Relaxed structures: amorphous Hf49Ti26Al18Y7 oxide

A learned potential made each cell by melting and quenching, and DFT then relaxed it at 0 K.

A cell of the glass, with its volume free (Al6Hf17O64Ti9Y2), relaxed in r2SCAN+rVV10:
98
Lattice="10.3667 0 0 0 10.3667 0 0 0 10.3667" pbc="T T T"
O 2.822 1.974 0.038
O 7.384 3.156 0.078
O 7.477 7.518 0.178
Ti 3.824 0.29 0.298
Ti 1.646 5.585 0.334
O 2.53 7.235 0.327
O 2.169 9.87 0.291
O 0.563 3.837 0.432
O 8.659 5.194 0.747
O 5.333 9.348 0.781
O 10.209 7.252 0.866
Hf 0.984 1.925 0.952
Al 7.113 9.67 1.469
O 4.633 3.213 1.624
O 5.805 5.526 1.644
Y 4.492 7.327 1.678
Ti 7.324 2.529 1.788
O 9.062 2.265 2.037
Y 0.918 8.792 2.069
O 3.859 0.716 2.218
O 1.414 5.675 2.193
Ti 9.612 5.927 2.18
O 8.758 9.388 2.225
O 0.574 0.55 2.348
O 6.814 0.832 2.454
O 1.88 3.077 2.531
O 2.906 8.212 2.899
O 6.38 8.708 2.941
Ti 3.621 2.578 2.951
O 6.954 3.658 3.125
O 7.882 6.218 3.234
Al 6.311 5.359 3.346
Hf 9.213 0.801 3.506
O 9.979 4.683 3.475
O 9.924 7.35 3.504
O 4.969 6.487 3.706
Ti 8.146 8.156 3.681
Hf 5.188 10.319 3.681
Ti 1.592 4.568 3.823
O 5.12 1.992 4.247
O 3.513 4.138 4.201
O 1.056 9.223 4.555
O 2.586 1.927 4.725
Ti 2.518 8.145 4.674
O 8.529 9.661 4.727
Al 6.606 2.926 4.785
O 2.186 6.227 4.821
O 3.547 9.904 4.827
O 0.078 1.41 4.942
O 8.056 1.953 4.908
O 6.072 4.7 5.084
Hf 9.371 5.864 5.166
Hf 4.241 5.811 5.435
O 0.73 4.278 5.497
O 7.986 7.417 5.492
O 5.992 10.035 5.472
Hf 1.72 0.438 5.742
O 3.975 7.734 5.818
Hf 3.913 2.656 6.023
O 8.422 4.314 6.024
Hf 9.454 2.33 6.473
Hf 7.583 9.268 6.534
O 5.9 2.754 6.555
O 10.343 6.58 6.724
Hf 4.412 9.531 6.801
O 3.175 4.313 6.93
O 3.516 1.061 7.021
O 2.259 9.138 7.018
Hf 6.79 4.446 7.229
O 5.267 5.75 7.222
Hf 1.279 5.196 7.297
O 5.901 8.219 7.32
O 8.742 0.448 7.368
O 0.727 1.143 7.368
O 0.037 3.663 7.86
O 6.182 0.135 7.96
O 7.956 2.758 8.114
O 2.715 6.591 8.115
O 8.119 8.423 8.307
Al 10.09 0.278 8.546
O 8.071 5.427 8.666
Al 4.174 5.634 8.665
Hf 2.222 8.434 8.927
Ti 6.863 1.379 9.044
O 0.203 8.958 9.038
O 4.057 9.359 8.969
O 5.403 4.246 9.189
O 0.425 5.795 9.215
Hf 6.205 8.641 9.245
Hf 9.253 7.233 9.41
Hf 9.327 3.753 9.557
O 5.171 6.812 9.713
O 9.994 1.562 9.814
O 5.182 1.619 9.868
O 3.125 4.681 9.967
O 7.459 0.044 10.2
Al 4.224 3.182 10.246
Hf 6.715 5.48 10.334

A cell of the glass, with its volume free (Al7Hf17O67Ti9Y3), relaxed in r2SCAN+rVV10:
103
Lattice="10.6838 0 0 0 10.6838 0 0 0 10.6838" pbc="T T T"
O 7.147 6.585 0.198
O 7.414 9.017 0.456
O 0.011 0.11 0.575
O 9.515 5.697 0.575
Hf 6.719 2.574 0.674
O 2.307 1.988 0.801
O 2.678 4.877 0.832
O 7.915 0.924 0.897
O 4.696 6.833 0.932
Al 1.03 9.238 0.952
Hf 3.82 0.59 1.067
O 4.94 9.54 1.17
Hf 8.73 7.693 1.284
O 10.03 2.622 1.511
O 2.197 7.729 1.529
O 4.793 3.989 1.714
Hf 6.19 5.475 1.661
O 2.198 10.328 1.907
Hf 6.795 10.271 1.943
O 10.548 8.269 1.952
Hf 0.737 1.323 2.146
O 5.463 1.345 2.114
O 7.478 3.816 2.057
Hf 9.575 4.463 2.29
O 0.529 5.507 2.705
O 8.218 6.169 2.742
Al 1.014 7.211 2.908
Y 4.107 7.94 2.937
O 7.911 8.912 2.903
Y 2.78 4.482 3.014
O 1.88 2.461 3.297
O 5.742 6.448 3.437
O 10.425 0.405 3.698
O 7.295 0.691 3.681
O 2.494 6.583 3.858
O 5.52 9.434 3.854
Ti 5.675 2.022 4.007
O 4.256 3.116 4.066
O 9.786 3.716 4.238
Al 7.337 6.595 4.224
O 0.702 8.392 4.455
Ti 7.298 9.581 4.738
Y 8.838 1.815 4.815
O 4.717 0.901 5.017
Ti 0.656 10.164 5.018
O 2.421 10.638 4.953
Hf 2.795 1.976 5.093
O 6.8 2.99 5.104
O 8.13 7.904 5.137
O 2.169 4.156 5.3
O 3.619 8.227 5.3
Ti 4.465 9.75 5.613
O 0.704 1.942 5.683
Ti 0.41 4.1 5.676
O 7.485 5.593 5.675
O 10.63 5.945 5.701
O 8.109 0.006 5.917
Hf 1.864 7.212 5.853
Al 6.289 4.373 6.145
O 6.125 9.335 6.315
O 4.641 4.717 6.42
O 10.487 10.383 6.622
Hf 8.989 6.821 6.707
O 3.548 2.284 6.932
O 8.952 2.478 6.993
O 1.737 8.827 7.203
O 2.434 6.159 7.309
O 0.798 3.697 7.434
O 3.934 10.328 7.374
Hf 3.064 4.337 7.512
Hf 0.005 1.671 7.607
O 8.555 8.576 7.71
O 6.754 4.112 7.847
O 10.618 7.283 7.83
Hf 7.384 10.185 7.82
O 6.453 1.439 7.85
Al 7.673 2.673 8.161
Hf 4.519 1.29 8.432
O 8.679 5.706 8.442
Hf 10.481 9.215 8.469
O 1.331 0.331 8.551
O 6.123 6.956 8.58
Ti 2.736 9.436 8.584
O 9.142 0.262 8.868
Ti 6.917 5.532 9.146
O 5.921 9.918 9.135
O 2.991 2.83 9.177
O 3.862 5.204 9.323
O 3.805 8.135 9.397
O 0.112 2.229 9.605
Ti 10.132 6.306 9.6
O 1.132 5.876 9.732
O 3.323 0.228 9.838
Al 1.771 1.612 9.824
O 8.131 2.641 9.85
O 1.408 8.792 9.915
O 9.674 8.036 10.116
Hf 5.748 8.2 10.219
O 4.991 1.988 10.406
O 6.057 4.371 10.415
Al 9.42 1.336 10.487
Hf 2.749 6.702 10.471
Ti 3.925 3.895 10.603

A cell of the glass, with its volume free (Al6Hf17O64Ti9Y2), relaxed in r2SCAN+rVV10:
98
Lattice="10.507 0 0 0 10.507 0 0 0 10.507" pbc="T T T"
O 2.305 5.762 0.129
O 6.021 3.062 0.192
O 1.907 8.792 0.211
O 7.528 10.219 0.345
O 3.409 3.476 0.439
O 9.795 7.66 0.373
O 8.309 2.339 0.521
Hf 4.446 1.735 0.58
Hf 1.376 0.123 0.95
O 5.047 5.477 1.103
O 7.432 7.557 1.143
O 7.513 4.839 1.312
Al 3.299 5.021 1.422
Ti 6.183 9.264 1.433
Hf 8.879 0.645 1.601
O 0.244 1.954 1.583
O 5.108 0.199 1.886
Ti 7.084 3.205 1.888
O 2.711 1.189 2.125
O 10.459 9.786 2.178
O 1.747 4.371 2.341
Hf 9.201 7.929 2.327
O 5.32 2.606 2.496
Hf 6.483 6.138 2.568
O 5.448 8.044 2.606
O 10.424 6.385 2.736
O 7.791 9.679 2.729
O 3.269 6.151 2.784
O 8.072 1.927 2.957
Ti 1.447 2.734 2.96
Al 1.562 6.114 3.268
O 1.922 7.991 3.455
O 7.275 4.218 3.638
O 8.028 6.845 3.591
Hf 4.293 1.169 3.654
Hf 3.972 7.698 3.889
O 3.034 2.785 4.111
O 0.09 3.243 4.062
O 3.665 9.788 4.209
Y 9.38 5.186 4.318
O 5.343 6.159 4.301
O 9.514 8.819 4.34
O 0.889 0.771 4.534
O 6.179 0.779 4.52
Hf 0.867 9.303 4.464
Hf 7.214 2.549 4.836
Hf 7.651 9.771 4.788
O 1.344 5.699 4.979
O 8.571 0.934 5.427
O 6.006 8.81 5.553
Hf 10.317 2.022 5.693
O 5.64 3.596 5.689
O 4.117 1.26 5.856
O 8.73 3.474 5.894
Al 5.467 5.403 5.866
O 3.535 7.852 5.907
Hf 3.537 3.188 6.056
O 9.356 6.188 6.194
O 0.851 8.177 6.182
Hf 4.277 9.798 6.219
O 3.751 5.208 6.332
O 1.576 2.678 6.509
Hf 2.182 6.493 6.625
O 8.239 8.806 6.576
O 6.553 6.309 6.887
Ti 9.705 7.783 6.988
Al 6.642 8.063 7.203
O 0.083 0.907 7.479
O 2.83 10.187 7.649
Y 8.373 4.883 7.765
O 5.281 9.181 7.924
O 3.472 2.87 8.132
Hf 1.974 1.504 8.182
O 1.522 5.299 8.191
O 7.694 0.553 8.375
O 6.579 3.592 8.371
O 2.376 7.605 8.483
O 10.308 8.934 8.467
O 9.549 6.658 8.59
Ti 9.489 10.476 8.608
O 9.042 2.962 8.792
O 7.419 8.404 8.889
O 4.37 5.209 9.018
Ti 7.208 2.229 9.299
Ti 2.757 4.358 9.263
Hf 3.383 9.103 9.321
Al 6.462 9.91 9.27
O 1.256 2.816 9.516
O 7.273 5.852 9.502
O 5.577 0.989 9.552
Hf 0.848 6.857 9.786
O 2.874 0.612 10.028
Ti 5.855 4.877 10
Al 8.255 7.268 9.975
O 10.215 0.456 10.229
Ti 10.116 3.181 10.324
O 10.269 4.882 10.408
O 5.164 8.976 10.402

A cell of the glass, with its volume free (Al6Hf17O64Ti9Y2), relaxed in r2SCAN+rVV10:
98
Lattice="10.4656 0 0 0 10.4656 0 0 0 10.4656" pbc="T T T"
Al 1.872 7.186 0.028
O 3.558 4.344 0.114
O 7.654 1.483 0.174
O 10.398 6.902 0.213
O 4.393 1.897 0.411
Hf 5.12 5.5 0.403
Al 0.65 1.531 0.484
Y 3.58 10.004 0.576
O 6.778 8.272 0.94
Hf 8.066 3.37 1.136
Hf 7.279 10.212 1.247
O 9.921 4.653 1.332
O 1.029 0.092 1.632
O 6.84 5.134 1.754
O 1.766 6.881 1.84
O 9.931 2.057 1.895
O 5.507 0.291 2.095
Ti 10.332 6.232 2.149
O 4.865 6.666 2.146
O 8.704 7.111 2.06
Ti 4.836 2.129 2.175
O 6.627 2.533 2.398
Ti 6.776 7.021 2.436
O 3.547 9.137 2.635
O 1.795 3.403 2.707
O 8.501 10.418 2.802
O 4.672 3.918 2.917
Ti 10.358 0.291 2.961
O 8.405 3.873 3.235
Hf 3.193 7.22 3.261
O 3.704 1.411 3.446
O 6.702 8.703 3.402
Hf 10.386 3.41 3.582
Ti 6.649 4.168 3.615
O 0.1 5.476 3.811
Ti 3.071 3.754 3.88
Hf 5.018 9.892 3.868
O 6.841 6.049 4.077
O 0.874 1.175 4.23
O 2.844 5.474 4.299
Al 8.047 9.4 4.428
O 9.894 9.398 4.448
O 4.608 7.953 4.695
O 1.926 7.848 4.83
O 6.953 0.298 4.999
O 6.351 3.21 5.185
O 9.228 2.627 5.276
O 1.152 3.458 5.305
Hf 2.483 1.185 5.459
O 3.612 2.852 5.525
Al 0.492 8.629 5.601
O 4.044 10.382 5.562
Ti 6.154 6.804 5.712
O 4.995 5.461 5.821
O 7.76 8.215 5.752
Y 1.297 5.643 6.031
Hf 7.539 1.836 6.144
O 10.238 7.223 6.373
Hf 3.432 8.475 6.377
O 1.681 9.734 6.419
Ti 0.046 2.699 6.753
O 7.418 5.974 6.846
Hf 4.807 3.782 6.888
Al 8.612 7.361 7.121
O 5.31 7.886 7.074
O 2.767 6.837 7.226
O 1.567 1.648 7.296
O 9.152 1.52 7.441
O 0.005 4.274 7.585
O 6.712 3.12 7.686
O 2.932 4.246 7.763
O 10.12 9.409 7.839
O 6.881 0.552 7.858
O 4.39 2.152 8.232
O 3.702 9.63 8.162
Hf 5.838 9.354 8.28
O 7.741 8.507 8.433
O 5.123 5.194 8.493
Hf 1.51 10.197 8.516
Hf 7.282 4.951 8.626
Al 3.363 5.863 8.601
O 9.024 6.288 8.682
Ti 8.956 10.436 8.682
O 1.695 5.844 9.33
Hf 6.018 1.891 9.408
Hf 2.876 2.941 9.419
O 10.376 0.736 9.539
O 8.671 3.872 9.687
Hf 10.422 4.934 9.658
O 2.271 1.012 9.996
O 6.83 6.329 9.981
O 1.856 8.865 9.979
O 5.658 10.254 10.046
O 0.951 3.15 10.131
O 3.779 6.956 10.08
O 6.288 3.713 10.285
Hf 8.452 7.58 10.286
O 8.769 9.561 10.444

A cell of the glass, with its volume free (Al7Hf17O67Ti9Y3), relaxed in r2SCAN+rVV10:
103
Lattice="10.6884 0 0 0 10.6884 0 0 0 10.6884" pbc="T T T"
Ti 6.709 6.548 0.157
Ti 9.299 8.095 0.228
O 9.896 4.259 0.399
O 0.014 7.003 0.405
O 10.164 9.865 0.639
O 7.439 2.578 0.835
O 5.753 8.031 0.761
O 9.888 1.699 0.9
O 4.577 2.171 0.907
Ti 3.968 8.657 0.886
O 2.169 1.289 0.993
O 2.01 5.401 1.032
Hf 2.679 3.405 1.309
O 6.959 5.15 1.391
Ti 5.832 3.375 1.525
O 2.152 9.406 1.461
O 4.385 4.678 1.626
O 8.234 7.522 1.591
Ti 8.957 3.142 1.657
Hf 0.204 5.502 1.85
O 8.006 10.591 1.852
O 4.643 10.022 2.035
O 3.349 7.428 2.252
O 0.948 3.713 2.516
Y 6.685 9.11 2.627
Al 4.375 6.08 2.739
Hf 9.863 0.3 2.781
Hf 2.988 0.474 2.785
Al 1.755 8.315 2.843
O 9.069 4.868 2.916
Al 7.589 5.992 2.928
O 5.942 6.872 3.114
O 3.12 2.527 3.177
O 5.985 2.969 3.206
O 0.699 6.873 3.225
O 0.137 9.184 3.167
O 9.023 2.276 3.3
O 0.975 1.024 3.453
O 2.648 9.38 3.995
O 8.156 7.285 4.146
Hf 1.457 2.873 4.33
O 4.201 5.192 4.254
O 8.861 10.139 4.346
O 4.356 0.548 4.457
O 6.92 5.01 4.48
Hf 9.967 7.98 4.524
Al 5.451 3.949 4.558
Ti 8.642 3.77 4.726
O 6.087 9.029 4.738
Ti 4.269 9.388 4.976
O 10.381 3.419 5.212
Hf 6.278 7.016 5.305
O 4.232 7.499 5.29
O 1.919 4.58 5.565
O 7.736 2.583 5.723
O 2.167 1.651 5.811
O 0.501 6.881 5.776
O 4.717 3.24 5.951
O 8.941 5.266 5.977
Al 9.059 10.483 6.032
Hf 3.407 5.821 6.146
Hf 4.135 1.402 6.323
O 9.831 8.93 6.39
O 10.166 1.007 6.59
Hf 0.124 4.867 6.685
O 4.144 9.973 6.679
O 5.404 5.734 6.795
O 7.382 7.645 6.977
O 7.653 10.595 7.092
Ti 1.117 1.045 7.307
O 1.679 9.976 7.302
O 2.655 7.404 7.383
Hf 0.689 8.116 7.403
Hf 7.441 2.064 7.62
O 5.577 1.369 7.801
O 1.045 3.2 7.77
Y 7.918 5.614 7.992
O 6.698 3.819 8.119
O 3.23 4.958 8.054
Ti 7.195 9.094 8.115
O 3.058 1.579 8.165
O 9.476 4.105 8.192
Al 5.107 4.631 8.349
O 0.235 6.309 8.261
Hf 3.478 8.986 8.389
Al 2.679 3.307 8.614
O 5.518 8.91 8.562
O 8.749 1.793 9.126
O 0.594 1.037 9.192
O 4.387 3.323 9.363
O 1.299 8.679 9.364
Hf 10.444 2.97 9.519
O 5.84 5.8 9.509
O 8.406 9.374 9.578
Hf 4.669 1.304 9.71
Y 1.884 6.341 9.77
O 8.213 6.888 9.797
O 3.581 7.669 10.033
O 3.467 10.286 10
O 6.413 0.498 10.083
O 1.744 3.501 10.119
Hf 8.288 0.507 10.647
Hf 1.312 10.442 10.557

A cell of the glass, with its volume free (Al6Hf17O64Ti9Y2), relaxed in r2SCAN+rVV10:
98
Lattice="10.4937 0 0 0 10.4937 0 0 0 10.4937" pbc="T T T"
O 3.837 3.281 0.091
Hf 0.762 7.923 0.318
O 9.352 3.405 0.452
O 2.889 7.959 0.511
Ti 7.538 3.967 0.74
Y 7.138 7.686 0.803
O 6.7 2.021 0.902
O 3.663 5.548 0.907
O 1.493 2.37 1.109
O 6.983 9.871 1.136
O 8.179 5.673 1.174
O 9.586 0.619 1.305
Hf 1.947 4.528 1.294
O 0.609 6.112 1.311
O 9.471 8.176 1.368
O 4.393 1.023 1.601
O 1.353 9.444 1.736
Ti 4.752 2.787 1.754
Hf 2.419 0.659 1.883
Ti 3.735 7.056 1.925
O 6.11 4.236 1.955
Hf 10.114 2.472 2.2
O 5.328 7.802 2.239
Hf 7.07 0.734 2.646
O 3.364 3.531 2.704
Ti 9.241 6.363 2.662
O 8.274 2.464 2.943
Hf 10.136 9.571 2.875
O 0.796 3.978 2.991
O 7.663 7.31 3.082
O 0.686 1.076 3.219
O 2.771 6.21 3.201
O 5.764 2.134 3.564
O 3.015 0.447 3.81
O 8.832 4.949 3.796
O 10.189 7.583 3.804
O 5.812 10.045 3.822
O 8.39 10.153 3.763
Hf 6.931 3.891 3.928
Ti 6.294 8.227 4.015
Hf 2.328 4.556 4.309
O 5.563 4.934 4.797
O 5.027 7.468 4.905
O 0.107 9.797 4.869
Hf 4.673 0.761 5.015
Hf 1.421 0.886 5.262
O 2.516 2.797 5.318
O 0.798 5.467 5.251
Al 0.024 7.252 5.527
O 7.793 3.404 5.638
Al 8.871 9.614 5.606
O 7.335 8.583 5.692
O 10.437 2.29 5.818
Hf 9.64 4.215 5.874
O 5.04 2.392 6.117
O 3.199 5.094 6.186
O 3.088 0.356 6.27
O 9.239 6.164 6.266
Hf 5.118 6.03 6.396
O 8.412 0.567 6.526
O 1.494 7.675 6.459
Al 3.644 3.315 6.681
O 9.673 8.447 6.844
O 5.459 10.354 6.752
O 0.623 0.204 7.174
Al 6.35 8.911 7.175
O 6.924 5.851 7.29
Ti 9.718 1.405 7.372
O 5.014 7.78 7.441
Y 6.685 3.039 7.533
O 0.503 4.433 7.542
Hf 1.743 5.994 7.498
O 4.864 4.282 7.752
Ti 8.361 6.886 7.765
O 8.947 3.225 7.856
Al 0.833 8.929 7.857
O 2.891 2.379 8.021
Hf 3.879 0.44 8.141
O 2.669 9.221 8.356
O 7.467 8.356 8.492
O 3.38 6.096 8.675
O 5.487 1.658 8.792
O 0.917 7.236 8.898
O 9.121 5.738 9.064
O 8.364 0.785 9.152
O 0.236 1.844 9.228
Ti 9.996 4.148 9.165
Hf 4.023 8.009 9.232
O 5.139 9.676 9.41
O 0.111 9.483 9.551
Ti 2.037 2.318 9.654
O 6.701 4.154 9.676
Hf 4.771 4.929 9.704
O 1.334 4.246 9.868
Hf 6.587 0.544 9.995
Al 9.846 0.475 10.062
O 2.728 0.731 10.091
O 5.508 6.775 10.119
